Relaxed structures from a DFT study of Te on Ge's site at the intrinsic stacking fault on (111) in Ge (Fd-3m)

They can include metastable forms, forms that only their symmetry keeps from distorting, and reference structures, such as a clean host or a free molecule. Many lattices were held, and may come from another functional. Learned potentials proposed many of the starting structures, and made any amorphous part.

A periodic cell with the fault and a point defect at one site (191 Ge and 1 Te atoms), relaxed in r2SCAN:
192
Lattice="12.0491 -6.9566 0 0 13.9131 0 0 0 26.2725" pbc="T T T"
Ge 10.04 -3.479 2.436
Ge 4.016 -0.001 2.436
Ge 8.033 -0.001 2.434
Ge 2.008 3.477 2.436
Ge 6.031 3.481 2.429
Ge 10.041 3.477 2.437
Ge 0 6.945 2.427
Ge 4.017 6.955 2.435
Ge 8.032 6.955 2.438
Ge 2.008 10.433 2.435
Ge 6.016 10.438 2.427
Ge 0 13.912 2.442
Ge 8.023 -4.633 3.238
Ge 4.023 2.321 3.241
Ge 0.001 9.264 3.238
Ge 2.009 -1.161 3.256
Ge 6.025 -1.159 3.251
Ge 10.04 -1.162 3.252
Ge 0 2.318 3.256
Ge 8.034 2.318 3.252
Ge 2.009 5.795 3.251
Ge 6.025 5.797 3.252
Ge 10.041 5.796 3.259
Ge 4.015 9.274 3.252
Ge 2.021 -1.168 5.717
Ge 6.03 -1.158 5.709
Ge 10.037 -1.158 5.711
Ge -0.001 2.333 5.718
Ge 4.032 2.327 5.698
Ge 8.033 2.316 5.71
Ge 2.012 5.799 5.71
Ge 6.022 5.797 5.711
Ge 10.031 5.791 5.722
Ge -0.001 9.253 5.694
Ge 4.016 9.27 5.711
Ge 8.013 9.284 5.694
Ge 10.022 -5.784 6.494
Ge 4.03 -2.325 6.531
Ge 8.033 -2.318 6.537
Ge 2.022 1.167 6.496
Ge 6.026 1.158 6.535
Ge 10.039 1.158 6.535
Ge 4.016 4.639 6.536
Ge 8.023 4.632 6.533
Ge 0.001 4.651 6.532
Ge 2.01 8.115 6.537
Ge 6.023 8.113 6.536
Ge 0.003 11.571 6.493
Ge 9.807 -5.656 8.929
Ge 2.227 1.286 8.935
Ge 0.006 11.32 8.929
Ge 8.008 -2.296 8.996
Ge 12.046 -2.308 8.988
Ge 10.029 1.134 8.994
Ge 6.044 1.167 8.993
Ge 8.026 4.634 8.99
Ge 4.033 4.65 8.994
Ge 2.015 8.083 8.996
Ge 5.997 8.119 8.994
Ge 4.025 11.586 8.987
Ge 10.016 -3.411 9.842
Ge 4.077 -0.021 9.841
Ge 8.02 0.002 9.834
Ge 12.048 0.006 9.827
Ge 9.995 3.429 9.842
Ge 2.02 3.541 9.842
Ge 6.019 3.475 9.829
Ge 4.012 6.945 9.834
Ge 7.968 6.942 9.842
Ge 2.054 10.379 9.842
Ge 6.029 10.431 9.827
Te 12.035 6.948 9.851
Ge 6.03 -3.479 12.301
Ge 10.033 -3.461 12.31
Ge 4.035 -0.006 12.309
Ge 8.027 0.001 12.305
Ge 2.012 3.499 12.31
Ge 6.021 3.477 12.302
Ge 10.029 3.466 12.308
Ge 0.001 6.962 12.301
Ge 4.014 6.952 12.305
Ge 8.016 6.953 12.309
Ge 2.018 10.42 12.309
Ge 0.005 0.004 12.598
Ge 4.023 -2.324 13.131
Ge 8.026 -2.31 13.136
Ge 6.034 1.163 13.137
Ge 10.038 1.151 13.133
Ge -0.001 4.647 13.131
Ge 4.024 4.645 13.137
Ge 8.027 4.635 13.131
Ge 2.012 8.106 13.136
Ge 6.015 8.119 13.133
Ge 9.994 -5.768 13.155
Ge 2.063 1.192 13.156
Ge 0.001 11.54 13.154
Ge 10.031 -5.787 15.626
Ge 4.019 -2.317 15.607
Ge 8.032 -2.314 15.608
Ge 2.025 1.17 15.628
Ge 6.031 1.162 15.608
Ge 10.042 1.16 15.606
Ge 0.003 4.64 15.608
Ge 4.022 4.642 15.609
Ge 8.035 4.64 15.608
Ge 2.011 8.114 15.608
Ge 6.025 8.119 15.606
Ge 0.003 11.582 15.625
Ge 6.026 -3.477 16.429
Ge 10.041 -3.466 16.435
Ge 0.004 0.003 16.414
Ge 4.028 -0.002 16.436
Ge 8.036 0.002 16.428
Ge 2.012 3.491 16.437
Ge 6.028 3.48 16.43
Ge 10.036 3.475 16.435
Ge 0.001 6.959 16.43
Ge 4.02 6.96 16.428
Ge 8.027 6.956 16.435
Ge 2.018 10.43 16.435
Ge 6.025 -3.478 18.886
Ge 10.042 -3.474 18.891
Ge 0.001 0.001 18.876
Ge 4.02 -0.002 18.891
Ge 8.034 0.001 18.885
Ge 2.009 3.483 18.892
Ge 6.026 3.479 18.886
Ge 10.039 3.478 18.891
Ge 0.001 6.957 18.886
Ge 4.019 6.957 18.885
Ge 8.032 6.956 18.891
Ge 2.012 10.433 18.89
Ge 8.034 -4.636 19.702
Ge 2.008 -1.158 19.7
Ge 6.029 -1.16 19.705
Ge 10.041 -1.155 19.706
Ge 0.001 2.319 19.7
Ge 4.018 2.319 19.702
Ge 8.032 2.319 19.706
Ge 2.01 5.802 19.705
Ge 6.024 5.797 19.706
Ge 10.044 5.799 19.7
Ge 0.001 9.276 19.702
Ge 4.02 9.274 19.706
Ge 8.035 -4.637 22.16
Ge 2.008 -1.159 22.155
Ge 6.028 -1.159 22.16
Ge 10.042 -1.158 22.161
Ge 0.002 2.317 22.156
Ge 4.018 2.319 22.159
Ge 8.034 2.318 22.161
Ge 2.012 5.799 22.16
Ge 6.025 5.797 22.161
Ge 10.044 5.799 22.156
Ge 0.002 9.276 22.16
Ge 4.018 9.274 22.161
Ge 10.044 -5.797 22.976
Ge 4.017 -2.317 22.969
Ge 8.035 -2.319 22.978
Ge 2.01 1.159 22.976
Ge 6.026 1.16 22.977
Ge 10.043 1.161 22.977
Ge 0.003 4.637 22.97
Ge 4.018 4.637 22.977
Ge 8.037 4.639 22.972
Ge 2.01 8.117 22.978
Ge 6.028 8.116 22.977
Ge 0.002 11.595 22.976
Ge 4.014 -2.318 25.426
Ge 8.033 -2.321 25.435
Ge 2.008 1.158 25.435
Ge 6.024 1.158 25.434
Ge 10.042 1.159 25.435
Ge 0 4.633 25.427
Ge 4.016 4.635 25.435
Ge 8.035 4.638 25.429
Ge 2.008 8.115 25.436
Ge 6.026 8.115 25.435
Ge 10.04 8.114 25.435
Ge 0 11.593 25.435
Ge 6.019 -3.477 26.245
Ge 8.033 -0.001 26.249
Ge 6.029 3.479 26.247
Ge 0 6.949 26.246
Ge 10.043 -3.479 26.251
Ge 0 -0.001 26.254
Ge 4.016 -0.002 26.251
Ge 2.007 3.477 26.252
Ge 10.041 3.479 26.253
Ge 4.017 6.955 26.25
Ge 8.034 6.954 26.253
Ge 2.01 10.435 26.251

A periodic cell with the fault and a point defect at one site (191 Ge and 1 Te atoms), relaxed in r2SCAN:
192
Lattice="12.0491 -6.9566 0 0 13.9131 0 0 0 26.2725" pbc="T T T"
Ge 6.022 -3.476 2.436
Ge 10.041 -3.472 2.426
Ge 0.002 0.001 2.44
Ge 4.018 0.004 2.425
Ge 8.03 0.001 2.438
Ge 2.013 3.478 2.425
Ge 6.041 3.487 2.403
Ge 10.041 3.476 2.437
Ge 0.001 6.953 2.436
Ge 4.016 6.953 2.438
Ge 8.031 6.957 2.437
Ge 2.014 10.431 2.426
Ge 8.035 -4.633 3.246
Ge 12.045 -4.631 3.244
Ge 4.043 2.334 3.207
Ge 0.005 9.275 3.246
Ge 2.012 12.747 3.244
Ge 6.021 -1.158 3.255
Ge 10.039 -1.157 3.254
Ge 8.032 2.321 3.253
Ge 2.008 5.793 3.255
Ge 6.026 5.795 3.254
Ge 10.041 5.797 3.252
Ge 4.018 9.272 3.254
Ge 12.037 -4.634 5.701
Ge 10.041 -1.163 5.715
Ge 6.023 -1.15 5.717
Ge 4.005 2.312 5.659
Ge 8.017 2.305 5.716
Ge 12.046 2.3 5.708
Ge 2.016 5.79 5.717
Ge 6.005 5.79 5.716
Ge 10.022 5.786 5.713
Ge 4.013 9.277 5.715
Ge 8.015 9.282 5.708
Ge 2.006 12.74 5.701
Ge 4.018 -2.32 6.532
Ge 8.03 -2.315 6.533
Ge 1.989 1.148 6.473
Ge 6 1.165 6.548
Ge 10.035 1.156 6.531
Ge 0 4.639 6.532
Ge 4.01 4.613 6.548
Ge 8.015 4.627 6.528
Ge 12.042 4.626 6.501
Ge 2.01 8.111 6.533
Ge 6.019 8.112 6.531
Ge 10.027 8.115 6.501
Ge 2.998 1.731 8.598
Ge 8.035 -2.301 8.991
Ge 12.038 -2.307 8.99
Ge 6.065 1.119 9.014
Ge 10.079 1.151 8.989
Ge 12.017 4.48 8.956
Ge 7.998 4.617 8.986
Ge 4.002 4.692 9.015
Ge 2.026 8.108 8.991
Ge 6.036 8.153 8.989
Ge 9.889 8.167 8.956
Ge 4.022 11.577 8.99
Ge 6.04 -3.462 9.819
Ge 10.031 -3.452 9.827
Ge 8.095 0.004 9.82
Te 0.144 0.083 9.757
Ge 5.989 3.457 9.805
Ge 9.984 3.451 9.836
Ge 7.981 6.92 9.837
Ge 0.022 6.961 9.819
Ge 4.051 7.007 9.82
Ge 2.026 10.412 9.827
Ge 4.062 -0.048 9.85
Ge 1.99 3.541 9.85
Ge 6.027 -3.476 12.296
Ge 10.042 -3.464 12.302
Ge 4.032 -0.011 12.311
Ge 8.046 -0.005 12.293
Ge 2.008 3.497 12.311
Ge 6.021 3.475 12.284
Ge 10.024 3.465 12.308
Ge 8.013 6.948 12.308
Ge 0.004 6.957 12.296
Ge 4.019 6.97 12.293
Ge 2.021 10.428 12.302
Ge 12.028 6.944 12.449
Ge 4.021 -2.322 13.14
Ge 8.029 -2.317 13.132
Ge 10.043 1.148 13.135
Ge 2.03 1.171 13.126
Ge 6.036 1.16 13.125
Ge 0.001 4.642 13.14
Ge 4.023 4.646 13.125
Ge 8.02 4.63 13.135
Ge 12.045 4.589 13.138
Ge 2.008 8.11 13.132
Ge 6.016 8.123 13.135
Ge 9.997 8.136 13.139
Ge 8.03 -2.319 15.607
Ge 12.043 -2.317 15.613
Ge 2.011 1.161 15.604
Ge 6.031 1.159 15.599
Ge 10.044 1.157 15.608
Ge 4.02 4.643 15.599
Ge 8.029 4.636 15.609
Ge 12.047 4.631 15.616
Ge 2.007 8.113 15.606
Ge 6.025 8.119 15.608
Ge 10.034 8.118 15.617
Ge 4.015 11.587 15.613
Ge 6.026 -3.478 16.434
Ge 10.037 -3.474 16.434
Ge 0.003 0.001 16.421
Ge 4.022 -0.001 16.421
Ge 8.035 0 16.427
Ge 2.011 3.483 16.421
Ge 6.022 3.476 16.427
Ge 10.037 3.475 16.431
Ge 0.001 6.957 16.434
Ge 4.018 6.958 16.427
Ge 8.028 6.954 16.431
Ge 2.01 10.429 16.434
Ge 10.038 -3.481 18.888
Ge 4.016 0 18.878
Ge 8.032 -0.002 18.882
Ge 2.008 3.477 18.878
Ge 6.023 3.477 18.882
Ge 10.039 3.476 18.885
Ge -0.001 6.955 18.887
Ge 4.015 6.957 18.882
Ge 8.03 6.956 18.886
Ge 12.048 6.955 18.879
Ge 2.005 10.433 18.887
Ge 6.023 10.434 18.887
Ge 2.008 -1.159 19.697
Ge 6.024 -1.158 19.698
Ge 10.039 -1.16 19.701
Ge 0.001 2.318 19.697
Ge 4.015 2.318 19.699
Ge 8.031 2.317 19.7
Ge 12.047 2.317 19.704
Ge 2.009 5.795 19.698
Ge 6.022 5.796 19.7
Ge 10.041 5.797 19.696
Ge 4.015 9.274 19.701
Ge 8.031 9.274 19.705
Ge 12.048 -4.639 22.155
Ge 6.021 -1.159 22.154
Ge 10.037 -1.159 22.156
Ge 4.014 2.317 22.157
Ge 8.032 2.318 22.156
Ge 12.047 2.318 22.161
Ge 2.007 5.794 22.154
Ge 6.024 5.797 22.157
Ge 10.044 5.799 22.152
Ge 4.015 9.272 22.156
Ge 8.031 9.274 22.161
Ge 2.006 12.753 22.155
Ge 10.041 -5.798 22.975
Ge 8.029 -2.318 22.973
Ge 12.046 -2.318 22.969
Ge 2.007 1.159 22.974
Ge 6.024 1.159 22.973
Ge 10.039 1.159 22.977
Ge 4.015 4.637 22.974
Ge 8.038 4.64 22.964
Ge 2.007 8.112 22.973
Ge 6.023 8.114 22.977
Ge 0 11.594 22.975
Ge 4.015 11.591 22.969
Ge 10.04 -5.798 25.433
Ge 8.028 -2.317 25.429
Ge 12.044 -2.319 25.425
Ge 2.006 1.158 25.432
Ge 6.023 1.158 25.43
Ge 10.039 1.158 25.435
Ge 4.015 4.636 25.43
Ge 8.04 4.642 25.418
Ge 2.007 8.111 25.429
Ge 6.023 8.114 25.435
Ge -0.001 11.594 25.433
Ge 4.014 11.59 25.425
Ge 10.035 -3.476 26.242
Ge 4.015 -0.006 26.243
Ge 2.002 3.48 26.244
Ge 6.036 3.485 26.228
Ge 10.041 3.479 26.25
Ge -0.001 6.954 26.249
Ge 2.007 10.429 26.243
Ge 6.022 10.435 26.249
Ge -0.001 -0.001 26.253
Ge 8.03 0 26.252
Ge 4.015 6.954 26.252
Ge 8.033 6.956 26.25

A periodic cell with the fault and a point defect at one site (191 Ge and 1 Te atoms), relaxed in r2SCAN:
192
Lattice="12.0491 -6.9566 0 0 13.9131 0 0 0 26.2725" pbc="T T T"
Ge 10.028 -3.477 2.434
Ge 4.01 0 2.436
Ge 8.026 0.002 2.437
Ge 12.04 -0.006 2.431
Ge 1.998 3.476 2.435
Ge 6.023 3.485 2.432
Ge 10.036 3.484 2.435
Ge 4.009 6.958 2.437
Ge 8.023 6.963 2.434
Ge 12.037 6.961 2.438
Ge 2.002 10.437 2.436
Ge 6.013 10.439 2.427
Ge 4.016 2.323 3.242
Ge 8.031 2.323 3.249
Ge 12.043 2.314 3.242
Ge 2.002 5.794 3.249
Ge 12.036 -4.634 3.256
Ge 6.018 -1.158 3.253
Ge 10.033 -1.16 3.257
Ge 6.019 5.801 3.257
Ge 10.029 5.804 3.256
Ge 4.01 9.278 3.253
Ge 8.017 9.283 3.25
Ge 1.998 12.758 3.253
Ge 11.991 -4.638 5.713
Ge 6.027 -1.157 5.712
Ge 10.033 -1.163 5.717
Ge 4.026 2.328 5.7
Ge 8.032 2.326 5.706
Ge 12.044 2.302 5.7
Ge 2 5.79 5.706
Ge 6.022 5.802 5.717
Ge 10.01 5.842 5.713
Ge 4.013 9.269 5.712
Ge 8.03 9.275 5.705
Ge 2.016 12.747 5.715
Ge 8.026 -2.324 6.537
Ge 12.044 -2.321 6.535
Ge 1.987 1.177 6.464
Ge 6.033 1.162 6.526
Ge 10.034 1.158 6.531
Ge 4.013 4.642 6.532
Ge 8.03 4.639 6.536
Ge 12.022 4.644 6.464
Ge 2.009 8.104 6.526
Ge 6.024 8.122 6.536
Ge 4.024 11.588 6.532
Ge 10.005 8.134 6.611
Ge 2.257 1.316 8.895
Ge 12.034 4.341 8.895
Ge 8.039 -2.327 8.994
Ge 11.988 -2.326 8.994
Ge 10.056 1.143 8.992
Ge 6.117 1.171 8.98
Ge 4.035 4.63 8.992
Ge 8.004 4.687 8.995
Ge 2.043 8.023 8.981
Ge 6.033 8.11 8.993
Ge 4.013 11.591 8.989
Ge 10.247 7.994 9.073
Ge 10.009 -3.557 9.777
Ge 4.135 0.011 9.801
Ge 8.073 -0.017 9.818
Ge 6.036 3.475 9.818
Ge 9.96 3.454 9.835
Ge 1.987 3.556 9.834
Ge 0.007 6.941 9.818
Ge 4.053 6.93 9.818
Ge 8.084 7.018 9.777
Ge 2.053 10.32 9.801
Ge 6.025 10.432 9.803
Te 0.776 13.462 10.173
Ge 10.022 -3.443 12.251
Ge 4.011 0.004 12.28
Ge 8.023 0.01 12.29
Ge 12.041 0.002 12.294
Ge 1.995 3.491 12.31
Ge 6.017 3.481 12.294
Ge 10.021 3.481 12.31
Ge 4.002 6.957 12.29
Ge 7.99 6.953 12.252
Ge 2.001 10.434 12.279
Ge 6.017 10.437 12.281
Ge 12.011 6.976 12.604
Ge 8.019 -2.309 13.112
Ge 12.027 -2.315 13.124
Ge 6.015 1.164 13.12
Ge 10.03 1.157 13.124
Ge 4.011 4.643 13.123
Ge 8.015 4.65 13.124
Ge 1.996 8.117 13.12
Ge 6.006 8.119 13.113
Ge 9.935 8.174 13.123
Ge 4.007 11.597 13.104
Ge 2.046 1.187 13.185
Ge 12.042 4.585 13.185
Ge 8.025 -2.317 15.59
Ge 12.039 -2.319 15.601
Ge 6.027 1.163 15.597
Ge 10.036 1.158 15.601
Ge 4.013 4.64 15.6
Ge 8.025 4.643 15.6
Ge 12.045 4.613 15.65
Ge 2.005 8.109 15.597
Ge 6.018 8.119 15.59
Ge 10.023 8.124 15.606
Ge 4.007 11.597 15.587
Ge 2.026 1.173 15.65
Ge 12.044 -6.955 16.418
Ge 6.017 -3.475 16.413
Ge 10.032 -3.471 16.427
Ge 4.031 -0.004 16.435
Ge 8.03 -0.002 16.421
Ge 12.045 0 16.423
Ge 2.004 3.497 16.439
Ge 6.02 3.48 16.424
Ge 10.022 3.471 16.439
Ge 4.015 6.958 16.421
Ge 8.021 6.959 16.427
Ge 2.018 10.423 16.435
Ge 10.032 -3.474 18.882
Ge 4.016 -0.002 18.888
Ge 8.026 0 18.878
Ge 12.043 0.001 18.88
Ge 2.001 3.487 18.891
Ge 6.018 3.48 18.88
Ge 10.028 3.476 18.891
Ge 4.011 6.958 18.878
Ge 8.022 6.958 18.882
Ge 12.038 6.96 18.877
Ge 2.008 10.433 18.888
Ge 6.017 10.437 18.873
Ge 12.041 -4.634 19.697
Ge 6.023 -1.161 19.701
Ge 10.035 -1.156 19.699
Ge 4.01 2.32 19.698
Ge 8.022 2.317 19.703
Ge 12.043 2.32 19.698
Ge 2.003 5.805 19.703
Ge 6.016 5.798 19.699
Ge 10.032 5.799 19.698
Ge 4.015 9.275 19.701
Ge 8.025 9.278 19.695
Ge 2.001 12.756 19.693
Ge 12.041 -4.636 22.156
Ge 6.019 -1.159 22.158
Ge 10.033 -1.157 22.157
Ge 4.009 2.32 22.157
Ge 8.023 2.319 22.16
Ge 12.042 2.321 22.157
Ge 2.002 5.802 22.16
Ge 6.016 5.799 22.157
Ge 10.033 5.8 22.156
Ge 4.011 9.276 22.158
Ge 8.024 9.278 22.155
Ge 1.998 12.757 22.151
Ge 8.027 -2.317 22.975
Ge 12.042 -2.316 22.973
Ge 2 1.161 22.972
Ge 6.016 1.16 22.977
Ge 10.034 1.162 22.975
Ge 4.009 4.64 22.976
Ge 8.026 4.64 22.973
Ge 12.042 4.64 22.972
Ge 2.002 8.12 22.977
Ge 6.019 8.117 22.975
Ge 10.033 8.119 22.974
Ge 4.007 11.598 22.969
Ge 8.024 -2.317 25.432
Ge 12.041 -2.319 25.43
Ge 2 1.161 25.431
Ge 6.016 1.161 25.435
Ge 10.033 1.162 25.433
Ge 4.008 4.639 25.433
Ge 8.026 4.641 25.43
Ge 12.042 4.64 25.431
Ge 2.001 8.119 25.435
Ge 6.016 8.119 25.432
Ge 10.032 8.119 25.433
Ge 4.006 11.598 25.425
Ge 10.033 -3.475 26.25
Ge 4.008 0.001 26.25
Ge 12.042 0 26.247
Ge 2 3.479 26.249
Ge 6.019 3.482 26.247
Ge 10.035 3.482 26.249
Ge 8.024 6.959 26.25
Ge 2.001 10.439 26.25
Ge 6.012 10.44 26.243
Ge 8.026 0.002 26.251
Ge 4.01 6.959 26.251
Ge 12.041 6.959 26.251

A periodic cell with the fault and a point defect at one site (191 Ge and 1 Te atoms), relaxed in r2SCAN:
192
Lattice="12.0491 -6.9566 0 0 13.9131 0 0 0 26.2725" pbc="T T T"
Ge 6.008 -3.469 2.417
Ge 10.042 -3.481 2.436
Ge 0.002 -0.001 2.447
Ge 4.018 -0.001 2.436
Ge 8.035 -0.001 2.439
Ge 2.011 3.476 2.436
Ge 6.045 3.487 2.417
Ge 10.044 3.477 2.436
Ge 0.002 6.934 2.417
Ge 4.019 6.955 2.439
Ge 8.035 6.956 2.436
Ge 2.009 10.433 2.436
Ge 8.013 -4.626 3.216
Ge 4.041 2.33 3.217
Ge 0.002 9.248 3.217
Ge 2.012 -1.161 3.266
Ge 6.025 -1.158 3.257
Ge 10.042 -1.164 3.257
Ge 0.003 2.319 3.266
Ge 8.039 2.318 3.257
Ge 2.013 5.793 3.257
Ge 6.029 5.799 3.257
Ge 10.043 5.795 3.265
Ge 4.015 9.275 3.257
Ge 7.989 -4.613 5.66
Ge 2.013 -1.163 5.73
Ge 6.025 -1.153 5.719
Ge 10.037 -1.167 5.719
Ge 0.002 2.321 5.73
Ge 4.063 2.343 5.661
Ge 8.043 2.315 5.718
Ge 2.017 5.79 5.719
Ge 6.029 5.804 5.718
Ge 10.041 5.794 5.729
Ge 0.002 9.221 5.661
Ge 4.011 9.272 5.718
Ge 9.987 -5.765 6.474
Ge 4.023 -2.322 6.537
Ge 8.027 -2.318 6.535
Ge 10.046 1.149 6.535
Ge 2.067 1.191 6.475
Ge 6.034 1.165 6.534
Ge 0.003 4.64 6.537
Ge 4.028 4.639 6.534
Ge 8.033 4.635 6.536
Ge 2.009 8.106 6.535
Ge 6.02 8.121 6.535
Ge 0.003 11.527 6.474
Ge 9.767 -5.639 8.923
Ge 2.286 1.317 8.925
Ge 0.003 11.274 8.924
Ge 4.023 -2.322 8.995
Ge 8.013 -2.306 8.996
Ge 10.04 1.131 8.997
Ge 6.051 1.17 8.996
Ge 0.003 4.64 8.995
Ge 8.033 4.635 8.994
Ge 4.041 4.65 8.996
Ge 2.012 8.088 8.996
Ge 6.002 8.125 8.997
Te 0.001 13.911 8.955
Ge 6.025 -3.479 9.839
Ge 8.034 -0.002 9.831
Ge 6.032 3.479 9.84
Ge 0.002 6.952 9.84
Ge 4.017 6.954 9.831
Ge 10.027 -3.406 9.879
Ge 4.092 -0.022 9.879
Ge 9.989 3.425 9.88
Ge 2.029 3.55 9.879
Ge 7.963 6.934 9.879
Ge 2.067 10.381 9.879
Ge 0.003 -0.002 12.062
Ge 6.026 -3.478 12.316
Ge 10.036 -3.497 12.347
Ge 4.008 0.014 12.347
Ge 8.035 -0.002 12.308
Ge 2.018 3.46 12.347
Ge 6.03 3.478 12.316
Ge 10.063 3.479 12.347
Ge 0.003 6.953 12.316
Ge 4.019 6.955 12.308
Ge 8.047 6.971 12.346
Ge 1.993 10.435 12.347
Ge 10.101 -5.833 13.122
Ge 4.017 -2.32 13.138
Ge 8.032 -2.318 13.138
Ge 1.952 1.124 13.121
Ge 6.03 1.159 13.138
Ge 10.042 1.154 13.137
Ge 0.002 4.633 13.138
Ge 4.021 4.638 13.138
Ge 8.037 4.637 13.138
Ge 2.011 8.11 13.138
Ge 6.023 8.115 13.137
Ge 0.002 11.659 13.122
Ge 10.038 -5.795 15.599
Ge 4.019 -2.32 15.616
Ge 8.036 -2.32 15.614
Ge 2.017 1.162 15.599
Ge 6.028 1.158 15.614
Ge 10.042 1.158 15.614
Ge 0.003 4.637 15.616
Ge 4.019 4.637 15.614
Ge 8.036 4.637 15.616
Ge 2.011 8.115 15.614
Ge 6.027 8.114 15.613
Ge 0.003 11.585 15.6
Ge 6.028 -3.479 16.431
Ge 10.045 -3.483 16.432
Ge 0.004 -0.001 16.416
Ge 4.017 0.001 16.432
Ge 8.036 -0.001 16.432
Ge 2.012 3.474 16.432
Ge 6.028 3.478 16.431
Ge 10.047 3.479 16.432
Ge 0.003 6.956 16.432
Ge 4.02 6.956 16.432
Ge 8.039 6.957 16.432
Ge 2.009 10.436 16.433
Ge 6.028 -3.481 18.887
Ge 10.045 -3.478 18.886
Ge 0.002 -0.002 18.869
Ge 4.019 -0.004 18.886
Ge 8.035 -0.002 18.887
Ge 2.008 3.479 18.886
Ge 6.025 3.476 18.887
Ge 10.04 3.477 18.886
Ge 0.002 6.957 18.888
Ge 4.018 6.955 18.887
Ge 8.034 6.952 18.886
Ge 2.013 10.434 18.887
Ge 8.038 -4.641 19.701
Ge 2.007 -1.158 19.697
Ge 6.028 -1.161 19.703
Ge 10.043 -1.16 19.703
Ge 0.002 2.313 19.697
Ge 4.016 2.316 19.701
Ge 8.034 2.317 19.703
Ge 2.011 5.797 19.703
Ge 6.026 5.795 19.703
Ge 10.047 5.798 19.696
Ge 0.002 9.277 19.702
Ge 4.02 9.274 19.703
Ge 8.036 -4.64 22.16
Ge 2.008 -1.159 22.154
Ge 6.028 -1.161 22.16
Ge 10.043 -1.159 22.16
Ge 0.002 2.314 22.154
Ge 4.017 2.317 22.16
Ge 8.034 2.317 22.159
Ge 2.01 5.797 22.16
Ge 6.025 5.795 22.159
Ge 10.045 5.797 22.154
Ge 0.002 9.275 22.16
Ge 4.019 9.273 22.159
Ge 10.044 -5.799 22.977
Ge 4.016 -2.318 22.968
Ge 8.036 -2.32 22.977
Ge 2.009 1.158 22.977
Ge 6.026 1.157 22.977
Ge 10.043 1.16 22.977
Ge 0.002 4.633 22.968
Ge 4.017 4.636 22.977
Ge 8.038 4.638 22.968
Ge 2.011 8.116 22.977
Ge 6.028 8.114 22.977
Ge 0.002 11.595 22.977
Ge 10.044 -5.799 25.435
Ge 4.013 -2.317 25.422
Ge 8.035 -2.32 25.435
Ge 2.009 1.157 25.436
Ge 6.026 1.158 25.435
Ge 10.043 1.158 25.435
Ge 0.002 4.63 25.422
Ge 4.018 4.636 25.434
Ge 8.04 4.64 25.422
Ge 2.01 8.115 25.435
Ge 6.026 8.114 25.434
Ge 0.002 11.594 25.436
Ge 6.018 -3.474 26.237
Ge 6.036 3.482 26.237
Ge 0.002 6.945 26.238
Ge 10.045 -3.48 26.25
Ge 0.002 -0.001 26.259
Ge 4.018 -0.002 26.251
Ge 8.035 -0.001 26.253
Ge 2.009 3.477 26.25
Ge 10.043 3.479 26.25
Ge 4.019 6.955 26.253
Ge 8.036 6.954 26.25
Ge 2.011 10.435 26.251
